Relaxed crystal structures

NaCeS2 (R-3m), relaxed in r2SCAN:
{"group": "R-3m", "cell": {"a": 4.17, "c": 19.843}, "sites": [["Na", "3a", 0, 0, 0], ["Ce", "3b", 0, 0, 0.5], ["S", "6c", 0, 0, 0.245]]}

InGeTe2 (R-3m), relaxed in r2SCAN:
{"group": "R-3m", "cell": {"a": 4.309, "c": 21.158}, "sites": [["In", "3a", 0, 0, 0], ["Ge", "3b", 0, 0, 0.5], ["Te", "6c", 0, 0, 0.2459]]}
